Relaxed structures from a DFT study of interstitial Ag at the 30° Shockley partial in Si (Fd-3m)

They can include metastable forms and reference structures, such as a clean host or a free molecule. Learned potentials proposed many of the starting structures, and made any amorphous part.

The defect in the dipole's cell (AgSi576, charge +1), relaxed in r2SCAN:
577
Lattice="20.5541 -18.8822 0.9265 19.5229 18.8822 -0.7957 0 0 15.3992" pbc="T T T"
Si 11.989 9.025 -0.321
Si 27.567 9.826 -0.264
Si 16.5 5.886 -0.152
Si 25.382 6.671 -0.176
Si 25.363 9.02 -0.184
Si 14.231 9.799 -0.205
Si 14.257 12.166 -0.188
Si 16.55 3.53 -0.086
Si 23.225 3.53 -0.073
Si 23.172 5.882 -0.126
Si 18.726 6.663 -0.124
Si 18.709 9.019 -0.139
Si 20.932 9.803 -0.134
Si 20.943 12.159 -0.105
Si 16.503 12.926 -0.12
Si 23.162 12.948 -0.131
Si 23.196 15.304 -0.065
Si 21.018 2.739 -0.047
Si 16.591 15.283 -0.044
Si 18.818 16.109 -0.017
Si 12.38 -0.411 0.14
Si 18.913 -0.399 0.081
Si 14.552 0.388 0.067
Si 21.117 0.386 0.06
Si 12.423 -2.778 0.265
Si 25.751 -2.745 0.25
Si 28.074 -6.669 0.4
Si 10.289 -6.034 0.435
Si 10.285 -3.726 0.436
Si 30.26 -3.472 0.43
Si 30.31 -5.857 0.499
Si 8.049 -6.725 0.556
Si 5.88 -2.773 0.672
Si 32.515 -2.748 0.827
Si 5.953 -0.393 0.849
Si 3.789 0.41 0.941
Ag 34.901 -1.588 1.039
Si 39.562 -0.405 1.067
Si 37.379 0.417 1.123
Si 32.693 -0.317 1.244
Si 4.065 2.764 1.163
Si 6.334 3.529 1.243
Si 6.376 5.893 1.318
Si 33.111 3.621 1.438
Si 33.132 5.959 1.48
Si 8.625 6.644 1.517
Si 28.698 6.721 1.609
Si 28.688 9.059 1.631
Si 10.871 9.832 1.577
Si 9.187 -0.625 1.716
Si 10.95 2.693 1.68
Si 30.896 2.903 1.656
Si 13.136 5.878 1.679
Si 26.504 5.898 1.737
Si 15.357 9.026 1.736
Si 13.174 3.515 1.761
Si 26.544 3.545 1.789
Si 19.844 5.878 1.81
Si 15.367 6.664 1.758
Si 22.06 6.662 1.8
Si 22.04 9.015 1.787
Si 17.591 9.801 1.783
Si 24.255 9.799 1.75
Si 24.256 12.147 1.775
Si 17.614 12.16 1.813
Si 19.842 12.949 1.83
Si 28.801 -0.379 1.944
Si 24.474 0.391 1.938
Si 17.679 2.742 1.862
Si 24.347 2.745 1.852
Si 19.896 3.524 1.867
Si 19.894 15.305 1.903
Si 22.118 16.107 1.885
Si 15.596 -0.401 2.041
Si 22.27 -0.401 1.976
Si 11.247 0.367 2.037
Si 17.801 0.39 2.003
Si 17.973 -16.096 2.099
Si 20.199 -15.31 2.079
Si 20.176 -3.536 2.112
Si 15.725 -2.754 2.127
Si 22.392 -2.753 2.118
Si 20.243 -12.954 2.151
Si 15.823 -12.153 2.204
Si 22.473 -12.175 2.167
Si 15.823 -9.804 2.229
Si 22.487 -9.816 2.196
Si 18.039 -9.023 2.192
Si 24.719 -9.04 2.244
Si 18.016 -6.671 2.179
Si 24.706 -6.678 2.222
Si 13.571 -5.904 2.242
Si 20.233 -5.89 2.169
Si 13.527 -3.552 2.192
Si 26.889 -3.528 2.22
Si 11.387 -9.062 2.348
Si 26.936 -5.891 2.3
Si 9.171 -2.884 2.328
Si 29.111 -2.704 2.306
Si 30.824 0.661 2.311
Si 29.195 -9.856 2.401
Si 11.376 -6.725 2.371
Si 31.439 -6.668 2.462
Si 6.944 -5.956 2.5
Si 6.963 -3.618 2.546
Si 33.695 -5.935 2.657
Si 7.258 0.365 2.697
Si 33.722 -3.574 2.759
Si 36.076 -2.84 2.896
Si 2.721 -0.406 2.86
Si 0.532 0.403 2.914
Si 36.309 -0.401 3.078
Si 34.104 0.407 3.129
Si 7.479 2.705 3.151
Si 34.199 2.786 3.312
Si 32.025 6.723 3.426
Si 9.749 3.431 3.536
Si 9.752 5.822 3.476
Si 29.784 6.037 3.548
Si 11.99 9.026 3.532
Si 29.783 3.731 3.554
Si 11.988 6.645 3.577
Si 14.23 9.806 3.65
Si 27.582 9.812 3.585
Si 14.318 2.735 3.727
Si 27.648 2.773 3.716
Si 16.495 5.881 3.699
Si 23.182 5.882 3.722
Si 18.722 6.661 3.727
Si 25.392 6.675 3.671
Si 18.709 9.018 3.71
Si 25.369 9.024 3.664
Si 20.932 9.804 3.715
Si 14.251 12.175 3.678
Si 20.949 12.161 3.743
Si 16.501 12.926 3.748
Si 23.171 12.949 3.717
Si 27.683 0.405 3.848
Si 21.025 2.74 3.8
Si 16.543 3.524 3.766
Si 23.233 3.528 3.775
Si 23.22 15.307 3.781
Si 18.812 16.108 3.849
Si 18.955 -0.397 3.919
Si 25.513 -0.399 3.915
Si 14.439 0.385 3.948
Si 21.159 0.388 3.898
Si 16.593 15.278 3.896
Si 21.279 -16.111 3.997
Si 16.886 -15.305 4.048
Si 23.521 -15.32 4.022
Si 19.055 -2.75 4.027
Si 12.226 -0.429 4.046
Si 23.577 -12.961 4.095
Si 16.919 -12.949 4.112
Si 19.139 -12.167 4.085
Si 19.146 -9.811 4.114
Si 21.37 -9.032 4.118
Si 21.349 -6.676 4.103
Si 16.903 -5.891 4.105
Si 23.574 -5.898 4.132
Si 16.848 -3.539 4.052
Si 23.518 -3.543 4.066
Si 12.416 -2.775 4.122
Si 25.736 -2.746 4.108
Si 25.819 -12.188 4.161
Si 12.509 -9.828 4.245
Si 25.842 -9.821 4.182
Si 14.714 -9.026 4.164
Si 14.693 -6.677 4.155
Si 28.082 -9.042 4.299
Si 28.088 -6.662 4.251
Si 10.245 -5.914 4.293
Si 30.326 -5.844 4.349
Si 10.226 -3.553 4.3
Si 30.337 -3.456 4.287
Si 8.047 -6.725 4.407
Si 5.922 -2.792 4.514
Si 6.135 -0.43 4.636
Si 32.618 -2.731 4.666
Si 3.928 0.392 4.745
Si 30.922 0.622 4.75
Si 32.977 -0.399 5.023
Si 39.502 -0.405 4.961
Si 4.086 2.756 5.002
Si 37.318 0.417 5.055
Si 6.349 3.519 5.077
Si 6.386 5.887 5.159
Si 33.13 3.624 5.261
Si 33.139 5.96 5.326
Si 30.929 2.879 5.383
Si 8.632 6.644 5.363
Si 10.873 9.839 5.428
Si 10.923 2.679 5.544
Si 13.127 5.866 5.532
Si 28.693 6.728 5.511
Si 28.687 9.064 5.507
Si 13.159 3.499 5.615
Si 26.537 3.549 5.641
Si 26.498 5.901 5.595
Si 15.361 6.656 5.608
Si 22.062 6.662 5.646
Si 15.356 9.018 5.584
Si 22.039 9.014 5.636
Si 17.592 9.791 5.635
Si 24.254 9.796 5.6
Si 24.252 12.144 5.63
Si 28.973 -0.359 5.7
Si 17.684 2.744 5.708
Si 24.341 2.746 5.711
Si 19.9 3.525 5.714
Si 19.846 5.878 5.657
Si 17.62 12.148 5.667
Si 19.846 12.946 5.677
Si 22.133 16.107 5.727
Si 15.632 -0.401 5.845
Si 17.827 0.392 5.824
Si 24.437 0.392 5.836
Si 19.909 15.304 5.753
Si 20.189 -15.311 5.937
Si 22.242 -0.403 5.856
Si 17.959 -16.098 5.962
Si 20.238 -12.954 6.004
Si 22.469 -12.171 6.02
Si 22.487 -9.812 6.047
Si 18.039 -9.023 6.044
Si 18.014 -6.671 6.033
Si 20.23 -5.89 6.022
Si 13.534 -3.555 6.04
Si 20.172 -3.537 5.965
Si 15.73 -2.754 5.969
Si 22.387 -2.755 5.972
Si 11.09 0.347 5.987
Si 15.826 -12.148 6.051
Si 15.823 -9.801 6.08
Si 24.721 -9.034 6.095
Si 24.713 -6.671 6.071
Si 13.576 -5.907 6.085
Si 26.947 -5.88 6.146
Si 26.912 -3.513 6.063
Si 29.148 -2.691 6.135
Si 29.2 -9.855 6.25
Si 11.387 -9.064 6.174
Si 11.379 -6.728 6.172
Si 31.442 -6.66 6.316
Si 9.146 -2.874 6.305
Si 6.938 -5.959 6.355
Si 6.946 -3.623 6.425
Si 33.688 -5.902 6.52
Si 33.727 -3.534 6.605
Si 35.987 -2.762 6.698
Si 2.785 -0.406 6.657
Si 0.594 0.401 6.725
Si 7.093 0.394 6.651
Si 36.15 -0.398 6.94
Si 9.143 -0.622 6.961
Si 33.943 0.426 7.037
Si 7.45 2.724 7.021
Si 34.159 2.789 7.167
Si 9.746 5.828 7.33
Si 32.027 6.723 7.273
Si 9.734 3.44 7.392
Si 29.845 3.553 7.386
Si 29.828 5.913 7.389
Si 11.984 6.646 7.427
Si 11.991 9.026 7.379
Si 27.567 9.827 7.437
Si 16.501 5.885 7.548
Si 25.381 6.671 7.525
Si 25.363 9.02 7.516
Si 14.232 9.804 7.495
Si 14.259 12.172 7.516
Si 27.84 0.422 7.638
Si 14.331 2.735 7.573
Si 27.656 2.768 7.558
Si 16.55 3.529 7.614
Si 23.224 3.53 7.628
Si 23.172 5.882 7.575
Si 18.727 6.66 7.576
Si 18.711 9.015 7.562
Si 20.933 9.802 7.566
Si 20.945 12.158 7.595
Si 16.501 12.945 7.583
Si 23.163 12.947 7.569
Si 23.202 15.302 7.636
Si 25.629 -0.396 7.732
Si 21.017 2.739 7.652
Si 16.566 15.304 7.662
Si 18.806 16.106 7.684
Si 21.293 -16.112 7.84
Si 12.38 -0.412 7.839
Si 18.912 -0.399 7.781
Si 14.552 0.388 7.766
Si 21.116 0.386 7.761
Si 16.86 -15.308 7.903
Si 23.533 -15.321 7.862
Si 23.583 -12.962 7.939
Si 19.133 -12.17 7.937
Si 16.839 -3.537 7.904
Si 23.528 -3.537 7.912
Si 19.046 -2.751 7.878
Si 16.909 -12.951 7.964
Si 25.826 -12.194 8.005
Si 19.146 -9.813 7.964
Si 25.845 -9.825 8.029
Si 14.707 -9.029 8.015
Si 21.371 -9.031 7.969
Si 14.682 -6.68 8.008
Si 21.354 -6.674 7.952
Si 16.893 -5.89 7.957
Si 23.58 -5.894 7.979
Si 12.423 -2.779 7.965
Si 25.754 -2.746 7.951
Si 12.493 -9.814 8.095
Si 28.083 -9.042 8.147
Si 28.085 -6.662 8.101
Si 10.289 -6.034 8.135
Si 10.285 -3.726 8.136
Si 30.324 -3.446 8.142
Si 30.32 -5.838 8.201
Si 8.049 -6.724 8.256
Si 5.883 -2.774 8.371
Si 32.594 -2.715 8.526
Si 5.956 -0.393 8.549
Si 3.793 0.411 8.64
Si 39.556 -0.408 8.765
Si 37.367 0.404 8.814
Si 4.067 2.765 8.862
Si 6.335 3.53 8.942
Si 32.813 -0.372 8.972
Si 6.378 5.894 9.018
Si 33.112 3.615 9.132
Si 33.133 5.953 9.179
Si 8.627 6.646 9.217
Si 28.698 6.722 9.311
Si 28.688 9.059 9.332
Si 10.874 9.837 9.276
Si 9.188 -0.625 9.416
Si 10.95 2.693 9.379
Si 30.904 2.88 9.353
Si 13.136 5.877 9.378
Si 26.504 5.898 9.437
Si 15.357 9.025 9.433
Si 13.174 3.514 9.46
Si 26.545 3.545 9.488
Si 19.844 5.877 9.51
Si 15.367 6.664 9.457
Si 22.06 6.662 9.5
Si 22.04 9.015 9.487
Si 17.591 9.8 9.481
Si 24.255 9.798 9.45
Si 24.257 12.147 9.475
Si 17.613 12.158 9.506
Si 19.841 12.949 9.528
Si 28.825 -0.376 9.643
Si 24.474 0.391 9.639
Si 17.679 2.742 9.562
Si 24.347 2.745 9.552
Si 19.896 3.523 9.567
Si 19.898 15.306 9.596
Si 22.121 16.106 9.582
Si 15.596 -0.401 9.741
Si 22.269 -0.401 9.676
Si 11.248 0.367 9.736
Si 17.8 0.39 9.703
Si 17.967 -16.109 9.795
Si 20.192 -15.315 9.777
Si 20.241 -12.958 9.85
Si 20.175 -3.536 9.811
Si 15.725 -2.754 9.827
Si 22.392 -2.753 9.816
Si 22.472 -12.177 9.866
Si 15.82 -12.149 9.903
Si 15.822 -9.802 9.929
Si 22.487 -9.818 9.896
Si 18.038 -9.023 9.891
Si 24.719 -9.04 9.942
Si 18.015 -6.671 9.879
Si 24.707 -6.679 9.92
Si 13.571 -5.904 9.942
Si 20.233 -5.89 9.868
Si 13.527 -3.552 9.892
Si 26.897 -3.528 9.916
Si 11.387 -9.061 10.049
Si 26.938 -5.891 9.998
Si 9.172 -2.884 10.028
Si 29.12 -2.703 9.994
Si 30.885 0.619 9.956
Si 29.199 -9.854 10.1
Si 11.376 -6.724 10.071
Si 31.447 -6.663 10.158
Si 6.944 -5.956 10.2
Si 6.965 -3.618 10.247
Si 33.697 -5.911 10.356
Si 33.742 -3.547 10.43
Si 7.259 0.365 10.397
Si 36.009 -2.775 10.508
Si 2.724 -0.407 10.557
Si 0.536 0.402 10.605
Si 36.283 -0.42 10.717
Si 34.123 0.391 10.814
Si 7.479 2.705 10.85
Si 34.199 2.771 11.006
Si 32.026 6.722 11.122
Si 9.749 3.431 11.235
Si 29.789 3.721 11.245
Si 9.753 5.822 11.175
Si 29.787 6.029 11.245
Si 11.991 9.026 11.229
Si 11.988 6.645 11.276
Si 14.23 9.806 11.347
Si 27.582 9.812 11.285
Si 14.318 2.735 11.427
Si 27.651 2.772 11.414
Si 16.495 5.881 11.398
Si 23.182 5.882 11.422
Si 18.722 6.661 11.426
Si 25.392 6.675 11.371
Si 18.709 9.017 11.408
Si 25.369 9.024 11.364
Si 20.932 9.804 11.414
Si 14.251 12.175 11.367
Si 20.949 12.161 11.441
Si 16.498 12.934 11.434
Si 23.171 12.949 11.416
Si 27.691 0.405 11.538
Si 21.026 2.74 11.5
Si 16.543 3.523 11.466
Si 23.233 3.528 11.475
Si 16.576 15.29 11.475
Si 23.22 15.307 11.479
Si 18.804 16.105 11.535
Si 18.954 -0.397 11.618
Si 25.52 -0.398 11.612
Si 14.439 0.385 11.648
Si 21.158 0.387 11.598
Si 21.28 -16.112 11.693
Si 16.88 -15.303 11.738
Si 23.522 -15.32 11.72
Si 19.055 -2.75 11.726
Si 12.226 -0.429 11.746
Si 23.577 -12.961 11.794
Si 16.917 -12.948 11.808
Si 19.138 -12.168 11.783
Si 19.146 -9.812 11.813
Si 21.37 -9.032 11.817
Si 21.349 -6.676 11.802
Si 16.903 -5.891 11.805
Si 23.574 -5.898 11.829
Si 16.848 -3.539 11.752
Si 23.518 -3.543 11.763
Si 12.416 -2.775 11.823
Si 25.736 -2.746 11.8
Si 25.819 -12.188 11.86
Si 12.509 -9.83 11.944
Si 25.842 -9.821 11.881
Si 14.713 -9.025 11.864
Si 14.693 -6.677 11.856
Si 28.088 -6.663 11.948
Si 28.082 -9.043 11.997
Si 10.245 -5.913 11.993
Si 30.326 -5.845 12.044
Si 10.226 -3.553 12
Si 30.334 -3.457 11.979
Si 8.047 -6.724 12.108
Si 5.922 -2.792 12.213
Si 32.618 -2.741 12.345
Si 6.135 -0.43 12.336
Si 3.928 0.392 12.444
Si 30.927 0.614 12.413
Si 32.977 -0.409 12.699
Si 39.51 -0.41 12.651
Si 37.332 0.427 12.659
Si 4.085 2.756 12.701
Si 6.348 3.519 12.776
Si 33.129 3.621 12.949
Si 6.385 5.886 12.859
Si 33.139 5.958 13.023
Si 30.931 2.866 13.074
Si 8.631 6.643 13.062
Si 10.871 9.835 13.126
Si 10.922 2.679 13.244
Si 13.126 5.866 13.232
Si 28.695 6.725 13.207
Si 28.688 9.061 13.205
Si 13.159 3.499 13.315
Si 26.538 3.549 13.337
Si 26.499 5.901 13.294
Si 15.361 6.656 13.307
Si 22.062 6.662 13.346
Si 15.356 9.019 13.281
Si 22.039 9.014 13.335
Si 17.591 9.795 13.33
Si 24.254 9.796 13.299
Si 24.252 12.144 13.329
Si 28.981 -0.355 13.391
Si 17.684 2.744 13.408
Si 24.342 2.745 13.409
Si 19.9 3.525 13.414
Si 19.846 5.879 13.357
Si 17.619 12.153 13.353
Si 19.846 12.947 13.374
Si 19.903 15.305 13.442
Si 22.129 16.107 13.423
Si 15.632 -0.401 13.545
Si 17.827 0.392 13.523
Si 24.439 0.392 13.532
Si 17.961 -16.092 13.646
Si 20.192 -15.31 13.633
Si 22.244 -0.403 13.555
Si 20.239 -12.953 13.702
Si 22.469 -12.171 13.719
Si 15.826 -12.15 13.748
Si 22.487 -9.812 13.746
Si 18.039 -9.023 13.743
Si 18.014 -6.671 13.733
Si 20.231 -5.891 13.721
Si 13.534 -3.555 13.74
Si 20.173 -3.537 13.664
Si 15.731 -2.754 13.669
Si 22.388 -2.755 13.67
Si 11.09 0.348 13.686
Si 15.823 -9.802 13.779
Si 24.72 -9.035 13.793
Si 24.711 -6.672 13.769
Si 13.576 -5.907 13.785
Si 26.944 -5.882 13.842
Si 26.901 -3.515 13.758
Si 29.132 -2.69 13.816
Si 29.198 -9.857 13.948
Si 11.388 -9.065 13.873
Si 11.38 -6.729 13.872
Si 31.438 -6.665 14.01
Si 9.145 -2.873 14.006
Si 6.938 -5.959 14.055
Si 6.945 -3.622 14.125
Si 33.687 -5.916 14.213
Si 33.714 -3.548 14.284
Si 36.025 -2.791 14.326
Si 2.782 -0.405 14.355
Si 0.591 0.403 14.42
Si 7.092 0.394 14.351
Si 36.193 -0.351 14.567
Si 9.142 -0.621 14.661
Si 33.915 0.458 14.7
Si 7.449 2.723 14.72
Si 34.16 2.813 14.867
Si 9.745 5.828 15.03
Si 32.028 6.721 14.97
Si 9.733 3.44 15.092
Si 29.844 3.551 15.076
Si 29.829 5.912 15.086
Si 11.983 6.645 15.127
Si 27.84 0.423 15.328
Si 14.331 2.735 15.273
Si 27.655 2.769 15.256
Si 25.629 -0.396 15.429
Si 21.292 -16.111 15.538
Si 16.869 -15.309 15.599
Si 23.533 -15.323 15.561
Si 23.582 -12.964 15.638
Si 19.135 -12.169 15.636
Si 16.84 -3.537 15.604
Si 23.527 -3.537 15.612
Si 19.047 -2.751 15.578
Si 16.911 -12.951 15.661
Si 25.824 -12.196 15.704
Si 19.146 -9.812 15.663
Si 25.84 -9.828 15.729
Si 14.708 -9.03 15.714
Si 21.371 -9.031 15.668
Si 14.683 -6.681 15.708
Si 21.354 -6.674 15.652
Si 16.894 -5.89 15.656
Si 23.58 -5.894 15.679
Si 12.494 -9.815 15.794
Si 28.078 -9.048 15.846
